Relaxed structures: I4/mmm BaO2(001) on P-3m1 Ag2BaS2(0001)

6 cells of BaO2(001) on 5 of Ag2BaS2(0001), with [010] along [1-100]; the film is strained by −0.5% and −4.3% in the plane and +1.4% along its normal. The learned potential PET-MAD placed the film on the substrate, for up to three pairs of terminations. DFT then relaxed up to 6 Å on each side of the interface, with the rest of the substrate held and the rest of the film rigid, and the same atoms of each slab alone.

The interface (40 Ag, 56 Ba, 72 O and 40 S atoms), relaxed in r2SCAN+rVV10:
208
Lattice="0 7.5389 0 -10.8815 -3.7695 0 0 0 60.48" pbc="T T F"
Ag -8.704 -2.514 6.506
Ag -10.88 1.256 6.506
Ag -6.527 1.256 6.506
Ag -2.175 1.256 6.506
Ag -4.351 5.025 6.506
S -10.88 -1.257 6.978
S -6.527 -1.257 6.978
S -8.704 2.513 6.978
S -4.351 2.513 6.978
S -2.175 6.282 6.978
Ba -10.879 -3.769 8.907
Ba -8.703 0 8.907
Ba -4.35 0 8.907
Ba -6.527 3.77 8.907
Ba -2.174 3.77 8.907
S -8.703 -2.514 10.75
S -10.879 1.255 10.75
S -6.526 1.255 10.75
S -2.174 1.255 10.75
S -4.35 5.025 10.75
Ag -6.529 -1.256 11.634
Ag -8.705 2.513 11.634
Ag -4.353 2.513 11.634
Ag 0 2.513 11.634
Ag -2.176 6.282 11.634
Ag -8.705 -2.513 13.415
Ag -6.529 1.257 13.415
Ag -2.176 1.256 13.415
Ag -4.353 5.026 13.415
Ag 0 5.026 13.415
S -6.529 -1.256 14.283
S -8.705 2.513 14.283
S -4.353 2.513 14.283
S 0 2.513 14.283
S -2.176 6.282 14.283
Ba -8.705 0 16.126
Ba -4.353 0 16.126
Ba 0 0 16.126
Ba -6.529 3.769 16.126
Ba -2.176 3.769 16.126
S -8.705 -2.513 17.969
S -6.529 1.257 17.969
S -2.176 1.256 17.969
S -4.353 5.026 17.969
S 0 5.026 17.969
Ag -6.529 -1.256 18.837
Ag -8.705 2.513 18.837
Ag -4.353 2.513 18.837
Ag 0 2.513 18.837
Ag -2.176 6.282 18.837
Ag -8.705 -2.513 20.617
Ag -6.529 1.257 20.617
Ag -2.176 1.256 20.617
Ag -4.353 5.026 20.617
Ag 0 5.026 20.617
S -6.529 -1.256 21.486
S -8.705 2.513 21.486
S -4.353 2.513 21.486
S 0 2.513 21.486
S -2.176 6.282 21.486
Ba -8.705 0 23.329
Ba -4.353 0 23.329
Ba 0 0 23.329
Ba -6.529 3.769 23.329
Ba -2.176 3.769 23.329
S -8.705 -2.513 25.172
S -6.529 1.257 25.172
S -2.176 1.256 25.172
S -4.353 5.026 25.172
S 0 5.026 25.172
Ag -6.529 -1.256 26.04
Ag -8.705 2.513 26.04
Ag -4.353 2.513 26.04
Ag 0 2.513 26.04
Ag -2.176 6.282 26.04
Ag -8.705 -2.513 27.82
Ag -6.529 1.257 27.82
Ag -2.176 1.256 27.82
Ag -4.353 5.026 27.82
Ag 0 5.026 27.82
S -6.53 -1.249 28.688
S -8.706 2.518 28.689
S -4.351 2.521 28.688
S 0 2.519 28.691
S -2.176 6.288 28.689
Ba -8.705 0.016 30.543
Ba -4.352 0.012 30.537
Ba 0 0.004 30.545
Ba -6.53 3.78 30.537
Ba -2.176 3.785 30.542
S -8.712 -2.501 32.462
S -6.511 1.271 32.452
S -2.17 1.267 32.462
S -4.371 5.039 32.45
S -0.001 5.049 32.466
Ag -6.527 -1.238 32.986
Ag -8.687 2.539 33.028
Ag -4.352 2.533 32.991
Ag -0.002 2.532 32.951
Ag -2.195 6.306 33.026
O -3.595 -0.87 35.233
O -7.212 2.897 35.237
O -10.835 -0.795 35.3
O -7.274 -0.82 35.259
O -10.84 2.887 35.275
O -3.529 2.945 35.253
Ba -9.023 -2.743 35.977
Ba -5.425 1.012 35.994
Ba -1.78 1.025 35.974
Ba -5.377 4.782 35.989
Ba -9.044 1.019 36.091
Ba -1.753 4.788 36.083
O -7.159 -0.892 36.749
O -3.557 -0.846 36.729
O -7.239 2.928 36.732
O -3.642 2.881 36.743
O -10.847 -0.914 36.79
O -10.84 2.952 36.766
O -9.021 -2.732 38.707
O -9.03 1.027 38.712
O -5.409 1.032 38.706
O -1.78 1.037 38.706
O -5.391 4.802 38.705
O -1.77 4.797 38.712
Ba -3.588 -0.848 39.447
Ba -7.213 2.922 39.447
Ba -10.841 -0.862 39.47
Ba -7.212 -0.858 39.459
Ba -10.841 2.928 39.451
Ba -3.589 2.912 39.457
O -9.028 -2.738 40.19
O -9.028 1.031 40.19
O -5.4 1.031 40.19
O -1.773 1.032 40.19
O -5.4 4.801 40.19
O -1.773 4.801 40.19
O -10.841 -0.853 42.151
O -7.214 -0.853 42.151
O -3.587 -0.853 42.151
O -10.841 2.916 42.151
O -7.214 2.916 42.151
O -3.587 2.916 42.151
Ba -9.028 -2.738 42.897
Ba -9.028 1.032 42.897
Ba -5.401 1.032 42.897
Ba -1.773 1.032 42.897
Ba -5.401 4.801 42.897
Ba -1.773 4.801 42.897
O -10.841 -0.853 43.642
O -7.214 -0.853 43.642
O -3.587 -0.853 43.642
O -10.841 2.916 43.642
O -7.214 2.916 43.642
O -3.587 2.916 43.642
O -9.028 -2.738 45.603
O -9.028 1.032 45.603
O -5.401 1.032 45.603
O -1.774 1.032 45.603
O -5.401 4.801 45.603
O -1.774 4.801 45.603
Ba -10.841 -0.853 46.349
Ba -7.214 -0.853 46.349
Ba -3.587 -0.853 46.349
Ba -10.841 2.916 46.349
Ba -7.214 2.916 46.349
Ba -3.587 2.916 46.349
O -9.028 -2.738 47.095
O -9.028 1.031 47.095
O -5.4 1.031 47.095
O -1.773 1.032 47.095
O -5.4 4.801 47.095
O -1.773 4.801 47.095
O -10.841 -0.853 49.056
O -7.214 -0.853 49.056
O -3.587 -0.853 49.056
O -10.841 2.916 49.056
O -7.214 2.916 49.056
O -3.587 2.916 49.056
Ba -9.028 -2.743 49.789
Ba -9.028 1.026 49.789
Ba -5.401 1.026 49.789
Ba -1.774 1.026 49.789
Ba -5.401 4.796 49.789
Ba -1.774 4.796 49.789
O -10.842 -0.852 50.535
O -7.215 -0.852 50.535
O -3.588 -0.852 50.535
O -10.842 2.917 50.535
O -7.215 2.917 50.535
O -3.588 2.917 50.535
O -9.032 -2.747 52.475
O -9.032 1.022 52.475
O -5.405 1.022 52.475
O -1.778 1.022 52.475
O -5.405 4.792 52.475
O -1.778 4.792 52.475
Ba -10.844 -0.866 53.21
Ba -7.216 -0.866 53.21
Ba -3.589 -0.866 53.21
Ba -10.844 2.903 53.21
Ba -7.216 2.904 53.21
Ba -3.589 2.904 53.21
O -9.029 -2.748 53.968
O -9.029 1.022 53.968
O -5.402 1.022 53.968
O -1.775 1.022 53.968
O -5.402 4.791 53.968
O -1.775 4.791 53.968

The strained slab of I4/mmm BaO2(001) alone (36 Ba and 72 O atoms), relaxed in r2SCAN+rVV10:
108
Lattice="0 7.5389 0 -10.8815 -3.7695 0 0 0 32" pbc="T T F"
O -10.84 -0.84 6.641
O -7.213 -0.84 6.641
O -3.586 -0.84 6.641
O -10.84 2.929 6.641
O -7.213 2.929 6.641
O -3.586 2.929 6.641
Ba -9.027 -2.725 7.41
Ba -9.027 1.044 7.411
Ba -5.4 1.044 7.41
Ba -1.772 1.044 7.41
Ba -5.4 4.814 7.41
Ba -1.772 4.814 7.411
O -10.841 -0.84 8.132
O -7.213 -0.84 8.132
O -3.586 -0.84 8.132
O -10.841 2.93 8.132
O -7.213 2.93 8.132
O -3.586 2.93 8.132
O -9.026 -2.721 10.088
O -9.026 1.049 10.088
O -5.399 1.049 10.088
O -1.772 1.049 10.088
O -5.399 4.819 10.088
O -1.772 4.819 10.088
Ba -10.839 -0.836 10.827
Ba -7.212 -0.836 10.827
Ba -3.585 -0.836 10.827
Ba -10.839 2.933 10.827
Ba -7.212 2.933 10.827
Ba -3.585 2.933 10.827
O -9.025 -2.72 11.569
O -9.025 1.05 11.569
O -5.398 1.05 11.569
O -1.771 1.05 11.569
O -5.398 4.819 11.569
O -1.771 4.819 11.569
O -10.839 -0.835 13.529
O -7.212 -0.835 13.529
O -3.585 -0.835 13.529
O -10.839 2.934 13.529
O -7.212 2.935 13.529
O -3.585 2.935 13.529
Ba -9.026 -2.72 14.275
Ba -9.026 1.05 14.275
Ba -5.399 1.05 14.275
Ba -1.771 1.05 14.275
Ba -5.399 4.819 14.275
Ba -1.771 4.819 14.275
O -10.839 -0.835 15.021
O -7.212 -0.835 15.021
O -3.585 -0.835 15.021
O -10.839 2.934 15.021
O -7.212 2.934 15.021
O -3.585 2.934 15.021
O -9.026 -2.72 16.982
O -9.026 1.05 16.982
O -5.399 1.05 16.982
O -1.771 1.05 16.982
O -5.399 4.819 16.982
O -1.771 4.819 16.982
Ba -10.839 -0.835 17.728
Ba -7.212 -0.835 17.728
Ba -3.585 -0.835 17.728
Ba -10.839 2.934 17.728
Ba -7.212 2.934 17.728
Ba -3.585 2.934 17.728
O -9.025 -2.72 18.474
O -9.025 1.05 18.474
O -5.398 1.05 18.474
O -1.771 1.05 18.474
O -5.398 4.819 18.474
O -1.771 4.819 18.474
O -10.839 -0.835 20.434
O -7.212 -0.835 20.434
O -3.585 -0.835 20.434
O -10.839 2.934 20.434
O -7.212 2.935 20.434
O -3.585 2.935 20.434
Ba -9.026 -2.725 21.167
Ba -9.026 1.045 21.167
Ba -5.399 1.044 21.167
Ba -1.772 1.044 21.167
Ba -5.399 4.814 21.167
Ba -1.772 4.814 21.167
O -10.84 -0.834 21.914
O -7.213 -0.834 21.914
O -3.586 -0.834 21.914
O -10.84 2.936 21.914
O -7.213 2.936 21.914
O -3.586 2.936 21.914
O -9.03 -2.729 23.854
O -9.03 1.041 23.854
O -5.403 1.041 23.854
O -1.776 1.041 23.854
O -5.403 4.81 23.854
O -1.776 4.81 23.854
Ba -10.841 -0.848 24.588
Ba -7.214 -0.848 24.588
Ba -3.587 -0.848 24.588
Ba -10.841 2.922 24.588
Ba -7.214 2.922 24.588
Ba -3.587 2.922 24.588
O -9.027 -2.73 25.347
O -9.027 1.04 25.347
O -5.4 1.04 25.347
O -1.773 1.04 25.347
O -5.4 4.809 25.347
O -1.773 4.809 25.347
